Relaxed surfaces of Th2Cu2Rh (Cmcm)

Miller indices refer to the conventional cell with roughly a = 3.7 Å, b = 26.4 Å, c = 4.2 Å. A slab's termination, or an adsorbate's site, needn't be the most stable one. Unless it was free, the lattice is the bulk crystal's, which may come from another functional.

A (131) slab (16 Cu, 8 Rh and 16 Th atoms), relaxed in PBEsol:
40
Lattice="5.5565 0 0 -1.56 13.8997 0 0 0 24.6281" pbc="T T F"
Rh 1.816 6.652 7.974
Th 4.686 7.012 7.988
Cu 3.023 2.086 8.145
Cu 3.363 11.952 8.292
Th 0.339 3.405 8.41
Cu 3.155 4.457 8.473
Th 0.429 13.202 8.603
Cu 4.702 0.436 8.666
Th 1.888 9.43 8.748
Rh -0.864 9.776 8.867
Cu 0.657 1.276 10.354
Rh 4.732 5.637 10.413
Th 1.956 6.116 10.603
Cu 0.535 11.189 10.695
Th 3.361 2.397 10.906
Th 3.285 12.383 11.12
Cu 0.593 3.517 11.264
Th -0.825 8.645 11.377
Cu 0.486 13.505 11.449
Rh 1.952 9.07 11.54
Rh 2.045 4.829 13.088
Cu 3.51 0.394 13.179
Th 4.821 5.255 13.251
Cu 3.404 10.383 13.364
Th 0.712 1.516 13.508
Th 0.635 11.502 13.723
Cu 3.462 2.711 13.933
Th 2.04 7.784 14.025
Rh -0.735 8.263 14.215
Cu 3.339 12.624 14.274
Rh 4.86 4.124 15.761
Th 2.108 4.47 15.88
Th 3.567 0.698 16.025
Cu -0.706 13.463 15.962
Cu 0.841 9.443 16.155
Th 3.657 10.494 16.218
Cu 0.633 1.948 16.336
Cu 0.973 11.814 16.483
Th -0.689 6.888 16.641
Rh 2.181 7.248 16.654

A (111) slab (16 Cu, 8 Rh and 16 Th atoms), relaxed in PBEsol with the first 15 atoms held:
40
Lattice="5.5565 0 0 1.3322 13.3338 0 0 0 26.0897" pbc="T T F"
Th 2.055 7.993 10.894
Rh 4.833 8.431 10.94
Cu 3.501 0.577 11.514
Th 0.723 1.773 11.639
Cu 3.501 2.965 11.764
Cu 6.279 10.08 12.508
Th 3.501 11.271 12.633
Cu 6.279 12.468 12.758
Rh 4.947 4.614 13.332
Th 2.169 5.052 13.378
Th 4.947 7.704 13.655
Rh 2.169 8.142 13.701
Cu 0.837 0.288 14.274
Th 3.615 1.484 14.4
Cu 0.837 2.676 14.524
Th 2.027 5.707 7.909
Rh 4.744 5.398 7.953
Th 4.812 8.24 8.187
Rh 1.983 8.526 8.279
Cu 0.483 3.29 8.856
Cu 0.351 0.89 9.023
Th 3.24 2.212 9.05
Cu 3.365 10.368 9.665
Th 6.15 11.509 9.937
Cu 3.355 12.756 9.959
Rh 2.069 4.829 10.528
Th 4.854 5.355 10.63
Cu 3.593 9.777 15.233
Th 6.436 10.974 15.36
Cu 3.614 12.195 15.589
Rh 2.241 4.385 16.058
Th 5.061 4.817 16.146
Th 2.292 7.326 16.404
Rh 5.019 7.856 16.438
Th 0.947 1.128 17
Cu 3.609 2.41 17.09
Cu 5.109 13.324 17.144
Cu 1.046 9.459 17.862
Th 3.907 10.587 17.902
Cu 1.23 11.844 18.05

A (101) slab (32 Cu, 16 Rh and 32 Th atoms), relaxed in PBEsol:
80
Lattice="5.5565 0 0 0 26.5227 0 0 0 25.3356" pbc="T T F"
Rh 2.177 5.063 7.943
Th 5.012 5.359 7.882
Th 2.234 7.903 7.882
Rh 4.955 8.198 7.943
Cu 4.637 16.364 7.991
Cu 1.858 23.42 7.991
Cu 4.454 13.971 8.118
Th 1.793 15.286 8.067
Th 4.571 24.498 8.067
Cu 1.675 25.813 8.118
Cu 3.432 0.64 9.113
Cu 3.513 3.052 9.084
Cu 0.735 10.209 9.084
Cu 0.654 12.622 9.113
Th 0.72 1.911 9.24
Th 3.499 11.351 9.24
Rh 0.701 18.105 9.213
Th 3.411 18.649 9.184
Th 0.633 21.135 9.184
Rh 3.479 21.679 9.213
Cu 2.188 13.898 10.488
Cu 4.966 25.886 10.488
Rh 5.028 4.816 10.573
Th 2.264 5.298 10.609
Th 5.042 7.964 10.609
Rh 2.25 8.445 10.573
Th 4.881 15.149 10.654
Cu 2.159 16.337 10.652
Cu 4.937 23.447 10.652
Th 2.103 24.635 10.654
Cu 0.854 0.636 11.927
Th 3.652 1.815 11.916
Th 0.874 11.446 11.916
Cu 3.633 12.626 11.927
Cu 0.885 3.045 11.95
Cu 3.663 10.216 11.95
Rh 3.562 18.138 11.983
Th 0.771 18.56 11.958
Th 3.549 21.224 11.958
Rh 0.784 21.646 11.983
Rh 2.336 4.877 13.353
Th 5.127 5.299 13.377
Th 2.349 7.962 13.377
Rh 5.114 8.385 13.353
Cu 5.044 13.897 13.408
Th 2.246 15.076 13.42
Cu 5.013 16.306 13.385
Cu 2.235 23.478 13.385
Th 5.024 24.708 13.42
Cu 2.266 25.887 13.408
Th 1.017 1.887 14.682
Cu 3.739 3.076 14.683
Cu 0.961 10.185 14.683
Th 3.795 11.374 14.682
Th 3.635 18.559 14.727
Th 0.856 21.225 14.727
Cu 3.71 0.637 14.847
Cu 0.932 12.625 14.847
Rh 0.87 18.077 14.763
Rh 3.648 21.707 14.763
Rh 5.197 4.844 16.123
Rh 2.419 8.417 16.123
Th 5.178 15.172 16.096
Th 2.399 24.612 16.096
Th 2.487 5.387 16.151
Th 5.265 7.874 16.151
Cu 2.466 13.901 16.223
Cu 5.244 25.883 16.223
Cu 2.385 16.314 16.252
Cu 5.164 23.47 16.252
Cu 1.444 0.71 17.218
Cu 4.223 12.551 17.218
Th 4.105 2.024 17.269
Cu 1.262 3.103 17.344
Cu 4.04 10.158 17.344
Th 1.327 11.237 17.269
Rh 3.721 18.324 17.392
Rh 0.943 21.46 17.392
Th 0.886 18.62 17.453
Th 3.664 21.164 17.453
